Relaxed structures: amorphous As44Se43.7Te12.3

A learned potential made each cell by melting and quenching, and set its density. DFT then relaxed only the atoms.

A cell of the glass (As36Se36Te10), relaxed in r2SCAN-D3:
82
Lattice="13.6014 0 0 0 13.6014 0 0 0 13.6014" pbc="T T T"
Se 7.464 6.111 0.149
Se 4.284 12.784 0.186
As 3.619 2.657 0.333
Se 9.865 2.622 0.365
Se 8.936 11.443 0.646
As 2.164 4.631 0.832
Se 3.841 6.326 0.837
As 9.006 7.741 1.143
Se 5.742 2.976 1.314
As 7.743 13.418 1.527
As 3.156 0.594 1.779
Se 13.473 2.067 1.834
As 12.606 7.297 1.808
Se 12.029 9.534 1.864
As 5.763 11.935 1.883
Se 10.478 6.071 1.99
As 2.411 7.845 2.048
As 0.807 13.46 2.369
Se 4.195 9.344 2.465
Se 7.812 8.682 2.984
As 1.532 4.561 3.315
As 5.179 4.125 3.45
As 4.46 13.148 3.662
As 10.088 1.363 3.785
Se 8.577 3.394 3.846
Te 2.727 11.187 3.799
Se 8.468 13.201 3.828
Se 3.202 2.992 4.12
Se 2.445 6.579 4.149
As 7.095 6.766 4.367
Se 1.291 0.011 4.662
As 6.467 2.705 5.031
Te 11.856 4.979 5.113
As 13.009 2.653 5.328
Se 9.19 6.79 5.581
Te 10.285 10.175 5.717
As 12.634 11.395 5.651
Se 5.535 7.977 5.75
As 9.413 4.456 6.01
As 6.934 9.89 6.053
Se 0.515 9.532 6.174
Te 10.966 1.245 6.272
Se 6.416 4.468 6.515
Se 5.245 11.563 6.548
As 1.27 3.066 7.06
Se 1.133 5.495 7.279
Se 12.703 12.191 7.939
Se 8.553 12.932 7.886
As 9.698 10.739 8.204
Se 3.312 0.617 8.315
Te 11.876 7.185 8.294
Se 7.74 9.318 8.257
As 5.676 1.083 8.53
As 2.356 10.897 8.526
As 0.052 10.024 8.55
As 6.363 12.286 8.59
Te 3.468 8.556 8.748
Se 0.46 2.409 9.209
Se 8.273 3.246 9.433
As 0.005 5.685 9.367
Se 3.817 4.087 9.493
As 2.691 2.036 10.165
As 10.497 2.768 10.198
Se 6.218 6.361 10.239
Te 10.31 7.929 10.417
Te 1.844 7.692 10.797
Se 2.75 11.657 10.81
Se 5.774 0.933 10.935
Se 10.384 0.506 11.031
As 5.181 4.55 11.433
As 7.076 2.884 11.469
Te 12.972 10.981 11.605
As 7.413 7.624 11.896
As 1.705 10.052 12.226
Se 7.771 11.241 12.218
As 10.533 4.151 12.279
Se 12.897 3.961 12.553
Te 5.836 9.625 12.579
As 11.427 9.131 12.701
Se 12.908 7.262 12.929
As 13.329 1.65 13.053
As 11.066 0.693 13.301

A cell of the glass (As36Se35Te10), relaxed in r2SCAN-D3:
81
Lattice="13.5422 0 0 0 13.5422 0 0 0 13.5422" pbc="T T T"
Se 3.241 3.293 0.293
Se 2.194 6.539 0.685
Te 11.171 10.24 0.695
Te 13.351 2.458 0.863
Se 8.777 3.147 0.954
As 2.427 9.99 0.975
Se 5.67 7.856 1.361
Se 8.794 12.763 1.611
As 6.748 4.185 1.721
As 5.72 12.547 1.877
As 12.911 8.703 1.966
Te 3.101 13.081 2.014
As 3.399 7.991 2.235
As 9.203 1.418 2.658
Se 0.902 10.4 2.802
As 10.613 11.673 2.822
Se 7.757 5.713 3.285
Se 4.178 4.993 3.41
Te 5.498 10.686 3.712
Se 0.729 5.935 3.775
As 2.962 1.337 3.947
Se 7.234 1.606 4.049
Se 12.09 2.469 4.23
Se 9.465 9.988 4.16
As 10.096 3.895 4.436
Se 10.811 6.168 4.78
As 7.735 11.511 4.935
As 6.061 5.318 4.97
As 1.059 0.126 5.054
As 2.555 5.137 5.156
Se 5.76 7.618 5.511
As 12.92 5.603 5.743
As 4.454 0.579 5.802
As 0.266 2.33 5.913
Se 9.963 13.431 5.905
As 8.118 1.445 6.329
Se 9.232 3.547 6.65
Te 3.466 7.251 6.569
Te 2.955 10.693 6.593
Se 4.385 2.884 6.717
Se 13.482 7.742 6.723
As 2.499 13.267 7.045
Se 6.903 10.741 7.082
Te 12.575 11.338 7.355
Se 12.699 1.788 7.965
As 11.169 13.483 8.002
Se 9.404 8.503 8.371
Te 2.67 2.981 8.624
As 8.806 10.834 8.616
Se 11.954 5.206 8.784
As 1.914 9.754 8.836
Se 5.844 5.257 9.003
As 13.108 7.274 9.075
As 0.69 11.864 9.332
Se 8.512 0.777 9.417
As 6.198 1.558 9.576
As 11.279 8.8 9.833
As 6.224 7.345 10.097
Se 2.557 6.396 10.233
Se 5.167 13.033 10.151
As 4.042 4.494 10.397
Se 3.456 10.038 10.66
Se 7.744 10.383 10.78
Se 9.369 4.058 10.997
Se 11.725 1.182 11.12
As 11.665 4.762 11.124
Se 13.075 11.117 11.335
As 4.074 7.809 11.41
Se 1.756 0.555 11.55
As 9.397 1.702 11.519
Se 6.475 2.708 11.74
As 6.891 12.43 11.757
Te 11.062 7.261 11.91
Se 7.438 6.788 12.114
As 1.344 2.775 12.307
As 0.502 12.615 13.004
As 12.002 0.473 13.39
Te 4.918 1.499 13.426
Se 5.661 11.123 13.415
As 5.696 5.916 13.514
As 0.796 8.38 13.462

A cell of the glass (As36Se36Te10), relaxed in r2SCAN-D3:
82
Lattice="13.6014 0 0 0 13.6014 0 0 0 13.6014" pbc="T T T"
As 4.648 9.348 0.013
Se 10.303 3.822 0.178
Te 7.41 6.922 0.218
Se 12.456 0.832 0.522
Se 2.384 3.797 0.675
Te 10.219 13.04 0.688
Se 6.051 3.317 0.996
As 10.949 8.712 1.281
Se 13.052 7.597 1.585
As 2.899 11.824 1.819
As 11.426 2.501 1.893
As 6.824 0.528 2.302
As 13.132 4.285 2.301
As 4.086 3.834 2.425
Se 4.03 6.244 2.356
As 7.762 3.997 2.603
Se 1.517 13.442 2.849
Se 2.217 9.778 2.945
As 13.142 12.014 2.922
Te 8.2 11.922 3.042
Te 5.989 10.249 3.393
Se 10.829 9.786 3.46
Se 8.338 1.878 3.63
As 7.459 7.973 3.598
Se 4.9 0.375 3.663
Se 11.49 5.303 3.767
Se 0.916 3.189 3.973
As 5.409 6.67 4.348
Se 11.999 13.522 4.433
Se 6.469 4.521 4.574
As 0.778 10.739 4.634
As 12.697 8.902 4.761
As 11.137 3.433 5.255
As 4.578 11.283 5.705
Se 2.015 6.828 5.823
Se 8.287 7.616 5.849
As 10.563 12.175 5.877
As 6.104 13.237 5.918
Se 2.804 1.176 5.979
As 13.501 3.777 6.079
As 8.041 9.923 6.688
Se 10.128 4.83 6.944
Te 11.793 10.057 6.923
As 5.614 9.44 6.976
As 2.567 4.874 7.148
Te 0.563 1.464 7.257
Te 2.232 8.844 7.338
Se 4.965 4.795 7.41
As 4.506 0.647 7.598
Se 9.315 1.46 8.166
Se 3.499 12.064 8.153
Te 11 13.173 8.283
Se 12.796 6.797 8.368
Se 7.151 12.355 8.362
As 10.93 3.227 8.535
As 5.462 10.83 9.037
As 4.754 6.553 9.065
Se 8.435 9.546 9.076
As 1.148 7.714 9.425
As 2.442 5.634 9.527
Se 9.256 7.366 9.48
Se 2.671 2.011 9.937
As 11.498 8.096 9.967
Se 10.052 4.316 10.463
Se 6.229 5.373 10.549
As 5.633 0.43 11.211
As 0.951 1.598 11.612
As 4.313 2.489 11.676
Te 9.247 13.102 11.743
Se 7.682 1.514 11.793
Se 13.584 3.801 11.833
As 11.361 2.808 11.887
Se 11.875 6.808 11.959
Se 3.833 7.704 12.046
As 3.877 11.185 12.145
As 5.24 5.834 12.698
As 13.469 8.38 12.925
Te 7.159 9.483 12.902
Se 5.386 12.719 13.226
Se 11.993 10.285 13.32
Se 1.786 11.558 13.252
As 2.778 1.582 13.401

A cell of the glass (As36Se36Te10), relaxed in r2SCAN-D3:
82
Lattice="13.6014 0 0 0 13.6014 0 0 0 13.6014" pbc="T T T"
Se 9.169 0.138 0.24
As 1.034 8.368 0.436
As 10.906 1.955 0.624
Se 13.13 4.871 0.627
Te 7.168 10.77 0.945
As 1.865 4.503 0.983
Se 11.273 11.142 1.04
As 5.542 12.973 0.958
Se 7.996 7.071 1.075
As 7.118 1.262 1.187
Se 9.538 3.847 1.199
Se 5.446 4.417 1.321
As 5.582 6.829 1.385
As 1.134 0.92 1.95
Te 2.153 6.834 2.187
As 1.227 12.034 2.22
As 11.213 9.065 2.28
As 9.92 12.647 2.377
Se 11.379 0.964 2.787
As 4.585 10.496 2.994
Se 3.164 1.685 3.064
Se 7.794 1.293 3.484
Se 13.118 9.382 3.72
Se 5.598 7.113 3.782
Se 9.403 9.597 3.765
As 12.971 11.769 3.872
As 2.889 11.983 4.029
As 9.214 7.275 4.521
Se 2.911 9.627 4.477
As 5.957 0.111 4.619
As 5.311 4.886 4.717
Se 11.487 4.754 4.828
Te 6.438 11.171 4.758
As 1.824 1.927 5.056
Se 1.631 4.33 5.318
Te 7.813 4.278 5.379
As 11.501 7.06 5.586
Se 0.222 12.23 6.038
As 13.092 3.776 6.31
Se 3.734 1.52 6.448
Se 7.272 0.696 6.531
Se 8.072 7.977 6.522
Se 9.984 12.372 6.632
Se 4.928 5.781 6.906
Te 0.947 8.369 7.19
As 7.311 5.844 7.425
Te 2.279 10.857 7.495
Se 10.115 2.45 7.707
Te 11.21 10.422 7.731
As 11.378 0.349 7.817
As 10.776 6.098 7.769
Se 13.101 5.406 8.086
As 5.853 13.406 8.253
As 2.984 2.048 8.708
Se 4.253 9.368 8.703
As 2.743 7.569 8.969
As 9.288 9.276 9.215
Se 7.713 12.305 9.281
As 0.834 12.494 9.274
Te 5.487 2.203 9.459
Se 11.065 7.665 9.591
As 9.086 1.972 9.828
Se 2.908 13.543 9.905
As 10.755 0.119 10.244
Te 12.864 1.614 10.717
Se 1.34 8.538 10.669
Se 9.983 3.906 10.949
Se 0.444 11.507 11.429
Te 9.585 10.112 11.645
Se 5.846 6.192 11.656
As 7.392 11.947 11.688
Se 5.483 0.122 12.328
Se 2.611 4.929 12.325
As 6.057 9.918 12.287
As 8.141 6.318 12.397
As 2.96 8.344 12.431
As 4.894 4.13 12.578
Se 3.774 10.653 12.645
As 13.452 13.528 12.628
As 8.332 3.836 12.686
Se 13.27 6.705 12.789
Se 1.981 0.876 13.284

A cell of the glass (As34Se34Te10), relaxed in r2SCAN-D3:
78
Lattice="13.384 0 0 0 13.384 0 0 0 13.384" pbc="T T T"
Se 12.311 12.713 0.079
Se 13.258 7.88 0.469
As 1.003 11.667 0.684
Se 11.318 4.617 0.785
As 10.89 8.081 1.144
Se 2.39 0.133 1.185
As 8.262 3 1.334
Te 5.828 11.565 1.304
Se 9.757 1.195 1.89
Te 0.083 4.68 2.239
Te 3.396 7.776 2.258
As 9.443 11.26 2.257
Se 8.127 6.329 2.369
Te 4.226 5.216 2.543
Se 7.425 9.878 2.467
As 9.73 4.534 2.586
Se 11.304 9.82 2.771
As 1.082 0.83 3.136
Se 6.606 2.841 3.09
As 2.498 10.717 3.507
As 6.541 5.194 3.838
Se 2.756 1.989 4.19
As 9.403 1.456 4.289
As 12.486 3.34 4.271
Se 0.748 12.039 4.369
Te 1.729 8.417 4.455
Se 7.592 13.305 4.649
As 9.283 11.594 4.716
Se 4.495 11.36 4.787
Se 11.049 13.246 5.009
As 11.508 5.431 5.199
Se 6.777 7.799 5.427
As 1.111 3.768 5.72
Te 9.283 4.171 6.085
Se 11.989 9.993 6.171
As 6.638 10.049 6.432
As 10.018 8.583 6.741
As 4.994 6.994 6.805
As 3.464 12.09 6.815
Se 13.164 5.6 6.873
Te 0.612 1.838 7.488
Se 5.668 12.674 7.767
As 8.686 5.937 7.895
Se 3.035 10.01 7.95
Se 8.595 10.045 7.954
As 3.064 2.398 8.12
Te 6.206 5.067 8.182
As 12.948 9.363 8.236
As 5.237 9.035 8.274
Se 2.819 4.82 8.529
Se 10.416 1.133 8.633
Se 11.193 7.821 8.715
As 8.765 2.703 9.488
Se 9.816 4.833 9.713
Se 11.877 11.079 9.792
As 0.505 12.551 10.048
As 5.198 12.093 10.074
Se 2.934 1.44 10.319
Se 1.302 7.275 10.398
Se 7.49 7.736 10.435
As 5.346 1.127 10.541
As 1.401 4.855 10.479
Te 7.708 11.904 10.785
As 10.571 0.243 10.855
As 4.666 6.084 11.312
As 12.591 7.338 11.529
Te 1.973 11.095 11.634
As 12.917 0.803 11.665
Se 9.344 2.138 11.774
As 12.45 9.775 11.986
Se 2.952 4.7 12.306
As 8.062 6.469 12.385
Se 6.326 4.831 12.487
As 6.886 8.663 12.575
Se 10.114 9.339 12.617
Se 4.565 8.1 12.695
Se 5.433 1.023 12.953
As 7.411 13.03 13.169

A cell of the glass (As36Se35Te10), relaxed in r2SCAN-D3:
81
Lattice="13.5422 0 0 0 13.5422 0 0 0 13.5422" pbc="T T T"
As 9.644 7.45 0.242
As 7.993 10.831 0.601
Te 4.037 3.722 0.665
Te 2.051 11.894 0.772
As 12.689 6.14 0.927
As 6.62 4.402 0.983
Te 5.846 6.984 0.985
Se 1.584 8.069 1.34
Te 7.639 13.306 1.363
Te 11.292 1.691 1.582
Se 11.433 8.011 1.75
Se 7.974 7.687 2.078
As 11.615 12.759 2.346
As 1.825 10.069 2.69
As 1.1 1.025 2.832
Se 13.047 4.994 2.993
Se 9.418 4.276 3.286
Se 4.16 9.74 3.286
As 9.29 12.794 3.319
Se 3.057 13.402 3.597
As 3.671 7.443 3.943
Se 5.506 2.12 4.022
As 9.255 10.391 4.147
Se 1.72 2.943 4.191
Se 13.027 13.249 4.199
Se 7.625 5.255 4.496
As 11.213 5.397 4.486
Se 7.029 10.044 4.836
Te 8.941 1.34 4.949
As 6.173 12.367 4.94
As 3.465 1.64 5.217
As 1.557 8.13 5.199
As 6.772 3.31 5.7
Se 12.187 3.644 5.853
As 12.542 10.169 5.878
Te 5.36 7.22 5.954
Se 10.37 11.237 6.102
Se 1.459 6.075 6.352
As 7.81 13.153 6.608
Se 4.542 12.422 6.706
Te 4.734 4.707 6.81
Se 2.493 9.582 6.888
Se 11.932 8.279 7.211
As 10.427 3.575 7.474
As 5.869 0.732 7.675
Te 13.245 11.973 7.705
Se 11.212 1.294 7.844
As 0.229 6.837 8.251
As 1.651 8.762 8.973
Se 8.122 2.202 9.269
Se 11.213 4.733 9.473
Se 1.9 4.809 9.482
Se 6.743 6.407 9.504
As 4.484 7.287 9.509
Se 5.049 9.644 9.465
As 13.085 10.145 9.515
As 9.776 0.44 9.602
As 6.05 13.134 9.866
As 12.474 2.813 10.209
Se 9.761 8.16 10.15
Se 4.891 3.028 10.309
Se 3.735 13.01 10.349
As 6.965 10.022 10.815
Se 0.474 11.845 11.037
As 6.687 1.631 11.167
As 3.189 1.67 11.232
As 7.689 7.658 11.301
As 10.595 1.868 11.486
Se 0.178 7.437 11.6
As 1.927 5.587 11.652
Se 3.943 6.945 11.819
As 10.776 9.117 12.053
Se 9.659 11.262 12.441
Se 13.313 3.283 12.526
Se 7.754 4.307 12.504
As 1.63 9.074 12.655
As 12.457 1.033 12.903
Se 5.911 10.571 12.945
As 13.457 10.792 13.139
Te 10.556 4.922 13.227
Se 4.182 1.313 13.445
